Relaxed structures: Pm-3m CsHgF3(100) on R-3m BaSiF6(11-20)

4 cells of CsHgF3(100) on 3 of BaSiF6(11-20), with [010] along [1-10-1]; the film is strained by +4.2% and −1.6% in the plane and −0.8% along its normal. The learned potential PET-MAD placed the film on the substrate, for up to three pairs of terminations. DFT then relaxed up to 6 Å on each side of the interface, with the rest of the substrate held and the rest of the film rigid, and the same atoms of each slab alone.

The interface (18 Ba, 20 Cs, 168 F, 20 Hg and 18 Si atoms), relaxed in r2SCAN+rVV10:
244
Lattice="4.7223 0 0 0.7502 18.1481 0 0 0 56" pbc="T T F"
F 3.409 0.625 6.629
F 4.707 5.421 6.633
F 2.085 6.674 6.629
F 3.383 11.47 6.633
F 0.761 12.723 6.629
F 2.059 17.52 6.633
F 1.574 1.524 7.789
F 1.827 4.521 7.786
Si 1.039 6.047 7.761
F 4.972 7.573 7.789
F 0.503 10.57 7.786
Si 4.437 12.096 7.761
F 3.648 13.622 7.789
F 3.902 16.619 7.786
Si 3.113 18.146 7.761
Ba 4.063 3.023 7.91
Ba 2.739 9.073 7.91
Ba 1.415 15.122 7.91
F 3.416 0.566 8.995
F 4.716 5.48 9.001
F 2.092 6.616 8.995
F 3.392 11.53 9.001
F 0.768 12.665 8.995
F 2.068 17.579 9.001
F 0.616 2.49 10.256
F 2.782 3.558 10.256
F 4.014 8.54 10.256
F 1.458 9.608 10.256
F 2.69 14.589 10.256
F 4.856 15.657 10.256
Ba 0.001 -0.001 11.396
F 2.403 1.486 11.442
F 0.998 4.563 11.441
Ba 3.399 6.048 11.396
F 1.079 7.535 11.442
F 4.396 10.612 11.441
Ba 2.075 12.098 11.396
F 4.477 13.585 11.442
F 3.072 16.661 11.441
Si 1.7 3.024 11.452
Si 0.376 9.074 11.452
Si 3.774 15.123 11.452
F 0.612 2.489 12.631
F 2.786 3.56 12.631
F 4.01 8.538 12.631
F 1.462 9.61 12.631
F 2.686 14.588 12.631
F 4.861 15.659 12.631
F 3.448 0.536 13.821
F 4.672 5.514 13.821
F 2.124 6.585 13.821
F 3.348 11.563 13.821
F 0.8 12.634 13.821
F 2.024 17.612 13.821
Si 2.361 0 15.009
F 1.655 1.543 15.009
Ba 4.06 3.025 15.009
F 1.743 4.506 15.009
Si 1.037 6.049 15.009
F 0.331 7.592 15.009
Ba 2.736 9.074 15.009
F 5.141 10.556 15.009
Si 4.435 12.099 15.009
F 3.729 13.642 15.009
Ba 1.412 15.123 15.009
F 3.817 16.605 15.009
F 3.448 0.536 16.196
F 4.672 5.514 16.196
F 2.124 6.585 16.196
F 3.348 11.563 16.196
F 0.8 12.634 16.196
F 2.024 17.612 16.196
F 0.612 2.489 17.387
F 2.786 3.56 17.387
F 4.01 8.538 17.387
F 1.462 9.61 17.387
F 2.686 14.588 17.387
F 4.861 15.659 17.387
Ba 0 0 18.574
F 2.405 1.482 18.574
Si 1.699 3.025 18.574
F 0.993 4.568 18.574
Ba 3.398 6.049 18.574
F 1.081 7.531 18.574
Si 0.375 9.074 18.574
F 4.391 10.617 18.574
Ba 2.074 12.099 18.574
F 4.479 13.58 18.574
Si 3.773 15.123 18.574
F 3.067 16.666 18.574
F 0.612 2.489 19.762
F 2.786 3.56 19.762
F 4.01 8.538 19.762
F 1.462 9.61 19.762
F 2.686 14.588 19.762
F 4.861 15.659 19.762
F 3.448 0.536 20.952
F 4.672 5.514 20.952
F 2.124 6.585 20.952
F 3.348 11.563 20.952
F 0.8 12.634 20.952
F 2.024 17.612 20.952
F 1.66 1.53 22.133
Ba 4.06 3.023 22.122
F 1.737 4.513 22.142
Si 1.034 6.053 22.137
F 0.332 7.591 22.129
F 5.141 10.558 22.141
Si 4.436 12.097 22.139
F 3.733 13.637 22.144
F 3.82 16.604 22.126
Si 3.116 18.141 22.136
Ba 2.736 9.077 22.153
Ba 1.415 15.118 22.151
F 3.451 0.527 23.324
F 4.669 5.517 23.322
F 2.114 6.588 23.329
F 3.353 11.563 23.326
F 0.8 12.628 23.323
F 2.038 17.608 23.331
F 0.621 2.489 24.489
F 2.781 3.553 24.488
F 4.064 8.532 24.51
F 4.804 15.663 24.501
F 1.476 9.619 24.573
F 2.669 14.579 24.573
Ba 4.723 0.026 25.723
F 2.409 1.481 25.702
Si 1.7 3.023 25.672
F 0.993 4.565 25.693
Ba 3.4 6.017 25.727
Si 0.376 9.074 25.736
F 4.341 10.612 25.744
Ba 2.078 12.098 25.744
F 4.534 13.581 25.737
Si 3.776 15.118 25.732
F 1.091 7.521 25.784
F 3.061 16.67 25.784
F 0.601 2.478 26.833
F 2.797 3.568 26.833
F 3.928 8.483 26.838
F 4.953 15.705 26.83
F 1.363 9.619 26.944
F 2.797 14.572 26.945
F 3.956 0.559 28.282
F 4.202 5.452 28.278
F 2.099 12.081 28.374
Hg 4.071 3.006 28.851
Hg 4.459 12.069 28.916
Hg 4.477 7.635 28.969
Hg 4.444 16.519 28.973
F 2.035 7.5 29.12
F 2.159 16.651 29.134
F 4.356 9.961 29.249
F 4.562 14.183 29.223
F 1.722 3.002 29.301
F 4.083 3 31.099
Cs 1.579 0.729 31.176
Cs 1.868 5.276 31.176
F 4.305 7.426 31.19
Cs 2.033 9.808 31.206
F 4.461 12.078 31.223
Cs 2.163 14.334 31.194
F 4.611 16.713 31.19
F 3.992 0.729 33.435
F 1.725 2.998 33.435
Hg 4.086 2.998 33.435
F 4.18 5.266 33.435
F 1.912 7.535 33.435
Hg 4.273 7.535 33.435
F 4.367 9.803 33.435
F 2.1 12.072 33.435
Hg 4.461 12.072 33.435
F 4.555 14.34 33.435
F 2.287 16.609 33.435
Hg 4.649 16.609 33.435
Cs 1.631 0.729 35.704
F 4.086 2.998 35.704
Cs 1.819 5.266 35.704
F 4.273 7.535 35.704
Cs 2.006 9.803 35.704
F 4.461 12.072 35.704
Cs 2.194 14.34 35.704
F 4.649 16.609 35.704
F 3.992 0.729 37.972
F 1.725 2.998 37.972
Hg 4.086 2.998 37.972
F 4.18 5.266 37.972
F 1.912 7.535 37.972
Hg 4.273 7.535 37.972
F 4.367 9.803 37.972
F 2.1 12.072 37.972
Hg 4.461 12.072 37.972
F 4.555 14.34 37.972
F 2.287 16.609 37.972
Hg 4.649 16.609 37.972
Cs 1.631 0.729 40.241
F 4.086 2.998 40.241
Cs 1.819 5.266 40.241
F 4.273 7.535 40.241
Cs 2.006 9.803 40.241
F 4.461 12.072 40.241
Cs 2.194 14.34 40.241
F 4.649 16.609 40.241
F 3.992 0.729 42.509
F 1.725 2.998 42.509
Hg 4.086 2.998 42.509
F 4.18 5.266 42.509
F 1.912 7.535 42.509
Hg 4.273 7.535 42.509
F 4.367 9.803 42.509
F 2.1 12.072 42.509
Hg 4.461 12.072 42.509
F 4.555 14.34 42.509
F 2.287 16.609 42.509
Hg 4.649 16.609 42.509
Cs 1.627 0.726 44.713
Cs 1.815 5.263 44.713
Cs 2.002 9.8 44.713
Cs 2.19 14.337 44.713
F 4.083 2.992 44.776
F 4.271 7.529 44.776
F 4.458 12.066 44.776
F 4.646 16.603 44.776
F 3.983 0.729 46.974
F 1.723 2.993 46.995
Hg 4.083 2.999 47.044
F 4.171 5.266 46.974
F 1.911 7.529 46.995
Hg 4.271 7.536 47.044
F 4.358 9.803 46.974
F 2.098 12.067 46.995
Hg 4.458 12.073 47.044
F 4.546 14.34 46.974
F 2.286 16.604 46.995
Hg 4.646 16.61 47.044
Cs 1.626 0.726 49.025
Cs 1.813 5.263 49.025
Cs 2.001 9.8 49.025
Cs 2.188 14.338 49.025
F 4.08 2.996 49.261
F 4.268 7.533 49.261
F 4.455 12.07 49.261
F 4.643 16.607 49.261

The strained slab of Pm-3m CsHgF3(100) alone (20 Cs, 60 F and 20 Hg atoms), relaxed in r2SCAN+rVV10:
100
Lattice="4.7223 0 0 0.7502 18.1481 0 0 0 33.6" pbc="T T F"
F 3.996 0.721 6.629
F 4.184 5.258 6.629
F 4.371 9.794 6.629
F 4.559 14.332 6.629
F 1.733 2.988 6.704
Hg 4.092 2.988 6.651
F 1.92 7.525 6.704
Hg 4.279 7.526 6.651
F 2.108 12.062 6.704
Hg 4.467 12.062 6.651
F 2.295 16.599 6.704
Hg 4.654 16.6 6.651
Cs 1.637 0.72 8.906
F 4.091 2.986 8.913
Cs 1.825 5.257 8.906
F 4.279 7.523 8.913
Cs 2.012 9.794 8.906
F 4.466 12.06 8.913
Cs 2.2 14.332 8.906
F 4.654 16.597 8.913
F 4 0.722 11.179
F 1.733 2.99 11.179
Hg 4.094 2.99 11.179
F 4.188 5.259 11.179
F 1.921 7.527 11.179
Hg 4.282 7.527 11.179
F 4.375 9.796 11.179
F 2.108 12.064 11.179
Hg 4.469 12.064 11.179
F 4.563 14.333 11.179
F 2.296 16.601 11.179
Hg 4.657 16.601 11.179
Cs 1.639 0.722 13.447
F 4.094 2.99 13.447
Cs 1.827 5.259 13.447
F 4.282 7.527 13.447
Cs 2.014 9.796 13.447
F 4.469 12.064 13.447
Cs 2.202 14.333 13.447
F 4.657 16.601 13.447
F 4 0.722 15.716
F 1.733 2.99 15.716
Hg 4.094 2.99 15.716
F 4.188 5.259 15.716
F 1.921 7.527 15.716
Hg 4.282 7.527 15.716
F 4.375 9.796 15.716
F 2.108 12.064 15.716
Hg 4.469 12.064 15.716
F 4.563 14.333 15.716
F 2.296 16.601 15.716
Hg 4.657 16.601 15.716
Cs 1.639 0.722 17.984
F 4.094 2.99 17.984
Cs 1.827 5.259 17.984
F 4.282 7.527 17.984
Cs 2.014 9.796 17.984
F 4.469 12.064 17.984
Cs 2.202 14.333 17.984
F 4.657 16.601 17.984
F 4 0.722 20.252
F 1.733 2.99 20.252
Hg 4.094 2.99 20.252
F 4.188 5.259 20.252
F 1.921 7.527 20.252
Hg 4.282 7.527 20.252
F 4.375 9.796 20.252
F 2.108 12.064 20.252
Hg 4.469 12.064 20.252
F 4.563 14.333 20.252
F 2.296 16.601 20.252
Hg 4.657 16.601 20.252
Cs 1.635 0.718 22.457
F 4.092 2.985 22.519
Cs 1.823 5.255 22.457
F 4.279 7.522 22.519
Cs 2.01 9.792 22.457
F 4.467 12.059 22.519
Cs 2.198 14.329 22.457
F 4.654 16.596 22.519
F 3.991 0.721 24.718
F 1.731 2.985 24.738
F 4.179 5.258 24.718
F 1.919 7.522 24.738
F 4.366 9.795 24.718
F 2.106 12.059 24.738
F 4.554 14.332 24.718
F 2.294 16.596 24.738
Hg 4.091 2.991 24.787
Hg 4.279 7.528 24.787
Hg 4.466 12.065 24.787
Hg 4.654 16.602 24.787
Cs 1.634 0.719 26.768
Cs 1.822 5.256 26.768
Cs 2.009 9.793 26.768
Cs 2.197 14.33 26.768
F 4.088 2.988 27.004
F 4.276 7.525 27.004
F 4.463 12.062 27.004
F 4.651 16.599 27.004

The strained slab of Pm-3m CsHgF3(100) alone (20 Cs, 60 F and 20 Hg atoms), relaxed in r2SCAN+rVV10:
100
Lattice="4.7223 0 0 0.7502 18.1481 0 0 0 33.6" pbc="T T F"
F 2.921 1.807 6.615
F 3.113 6.348 6.617
F 3.307 10.888 6.616
F 3.486 15.42 6.617
Cs 0.657 4.075 6.855
Cs 0.839 8.609 6.854
Cs 1.029 13.148 6.854
Cs 1.216 17.685 6.855
Hg 2.923 1.808 8.826
Hg 3.112 6.345 8.826
Hg 3.3 10.882 8.825
Hg 3.486 15.419 8.826
F 0.563 1.806 8.884
F 3.015 4.077 8.908
F 0.751 6.343 8.884
F 3.203 8.613 8.908
F 0.94 10.879 8.883
F 3.39 13.15 8.913
F 1.125 15.416 8.884
F 3.577 17.687 8.911
F 2.924 1.807 11.09
Cs 0.658 4.077 11.135
F 3.111 6.343 11.09
Cs 0.845 8.615 11.135
F 3.299 10.878 11.09
Cs 1.033 13.151 11.134
F 3.486 15.417 11.091
Cs 1.22 17.688 11.135
F 0.565 1.81 13.349
Hg 2.927 1.81 13.349
F 3.02 4.078 13.349
F 0.753 6.347 13.349
Hg 3.114 6.347 13.349
F 3.208 8.615 13.349
F 0.941 10.884 13.349
Hg 3.302 10.884 13.349
F 3.395 13.152 13.349
F 1.128 15.421 13.349
Hg 3.489 15.421 13.349
F 3.583 17.689 13.349
F 2.927 1.81 15.617
Cs 0.659 4.078 15.617
F 3.114 6.347 15.617
Cs 0.847 8.615 15.617
F 3.302 10.884 15.617
Cs 1.034 13.152 15.617
F 3.489 15.421 15.617
Cs 1.222 17.689 15.617
F 0.565 1.81 17.886
Hg 2.927 1.81 17.886
F 3.02 4.078 17.886
F 0.753 6.347 17.886
Hg 3.114 6.347 17.886
F 3.208 8.615 17.886
F 0.941 10.884 17.886
Hg 3.302 10.884 17.886
F 3.395 13.152 17.886
F 1.128 15.421 17.886
Hg 3.489 15.421 17.886
F 3.583 17.689 17.886
F 2.927 1.81 20.154
Cs 0.659 4.078 20.154
F 3.114 6.347 20.154
Cs 0.847 8.615 20.154
F 3.302 10.884 20.154
Cs 1.034 13.152 20.154
F 3.489 15.421 20.154
Cs 1.222 17.689 20.154
F 0.565 1.81 22.422
Hg 2.927 1.81 22.422
F 3.02 4.078 22.422
F 0.753 6.347 22.422
Hg 3.114 6.347 22.422
F 3.208 8.615 22.422
F 0.941 10.884 22.422
Hg 3.302 10.884 22.422
F 3.395 13.152 22.422
F 1.128 15.421 22.422
Hg 3.489 15.421 22.422
F 3.583 17.689 22.422
F 2.923 1.804 24.675
Cs 0.655 4.075 24.74
F 3.11 6.341 24.675
Cs 0.843 8.612 24.74
F 3.298 10.878 24.675
Cs 1.03 13.149 24.74
F 3.485 15.415 24.675
Cs 1.218 17.686 24.74
F 0.562 1.808 26.932
F 0.75 6.345 26.932
F 0.937 10.882 26.932
F 1.125 15.419 26.932
Hg 2.924 1.81 26.985
F 3.02 4.076 27.005
Hg 3.111 6.347 26.985
F 3.207 8.613 27.005
Hg 3.299 10.884 26.985
F 3.395 13.15 27.005
Hg 3.486 15.421 26.985
F 3.582 17.687 27.005
